Relaxed structures: In0.75Ga0.25As/In0.1875Al0.8125As0.5625Sb0.4375 on InP(001)

Each layer is strained to the substrate's lattice, and an alloy is one quasirandom cell.

A superlattice of the two layers (Al20As37Ga5In23Sb11), relaxed in r2SCAN:
96
Lattice="8.3226 0 0 0 8.3226 0 0 0 36.2605" pbc="T T T"
In 4.144 0.001 0.726
In 0.011 0.077 0.693
In 8.301 4.104 0.732
Ga 4.181 4.15 0.791
As 2.175 4.162 2.207
As 6.145 4.151 2.234
As 2.079 0.006 2.294
As 6.238 0.013 2.259
In 2.147 2.105 3.825
In 6.177 2.086 3.827
In 2.127 6.223 3.845
In 6.2 6.24 3.809
As 0 2.091 5.286
As 8.305 6.238 5.329
As 4.164 2.081 5.495
As 4.188 6.247 5.502
Ga 4.178 0.017 6.872
In 8.297 0.025 6.865
Ga 4.182 4.15 6.862
In 8.294 4.143 6.862
As 2.183 0.001 8.281
As 2.178 4.165 8.26
As 6.13 0.097 8.377
As 6.139 4.071 8.357
In 2.13 2.094 9.835
Ga 6.176 2.097 9.837
In 2.145 6.233 9.835
In 6.186 6.234 9.841
As 8.22 2.08 11.224
As 0.008 6.255 11.315
As 4.25 2.161 11.382
As 4.162 6.165 11.479
Ga 4.175 4.141 12.848
In 8.319 4.145 12.838
In 4.184 0.027 12.917
In 8.3 0.027 12.86
As 2.194 4.142 14.301
As 6.139 4.167 14.299
As 2.067 0.018 14.435
As 6.259 0.001 14.481
In 6.215 2.149 15.943
In 2.134 6.205 15.942
In 2.119 2.12 15.964
In 6.197 6.18 15.958
As 8.317 2.218 17.474
As 0.002 6.103 17.461
As 4.181 2.096 17.584
As 4.17 6.243 17.622
Al 4.253 0.034 18.936
Al 0.001 4.164 18.945
In 8.255 8.319 18.86
Al 4.166 4.147 18.953
As 2.083 4.141 20.32
As 6.242 4.148 20.31
Sb 2.148 0.026 20.498
As 6.177 0.039 20.461
Al 6.214 6.204 21.692
Al 6.29 2.154 21.806
Al 2.109 6.078 21.821
Al 2.006 2.253 21.906
As 8.284 2.278 23.264
Sb 8.279 6.112 23.289
Sb 4.175 2.153 23.416
Sb 4.208 6.165 23.391
In 8.293 0.13 24.735
Al 4.189 8.308 24.891
Al 8.282 4.077 24.959
Al 4.191 4.168 25.096
As 2.044 4.199 26.346
As 6.271 4.111 26.439
Sb 2.109 8.246 26.449
Sb 6.211 0.026 26.547
Al 1.982 6.081 27.919
Al 6.335 6.08 27.904
In 2.112 2.18 28.028
Al 6.236 2.222 28.017
As 8.222 2.209 29.435
As 8.308 6.069 29.353
Sb 4.173 6.178 29.438
As 4.288 2.157 29.52
In 8.238 8.285 30.79
Al 4.29 0.106 30.866
Al 8.296 4.153 30.907
Al 4.187 4.069 31.035
As 2.038 4.102 32.307
Sb 2.165 0.03 32.397
As 6.177 0.025 32.423
As 6.283 4.14 32.363
Al 2.11 6.09 33.745
Al 6.212 6.221 33.704
Al 6.329 2.108 33.809
Al 1.964 2.206 33.885
Sb 8.313 6.233 35.25
As 8.291 2.106 35.288
Sb 4.165 2.196 35.339
Sb 4.172 6.117 35.351
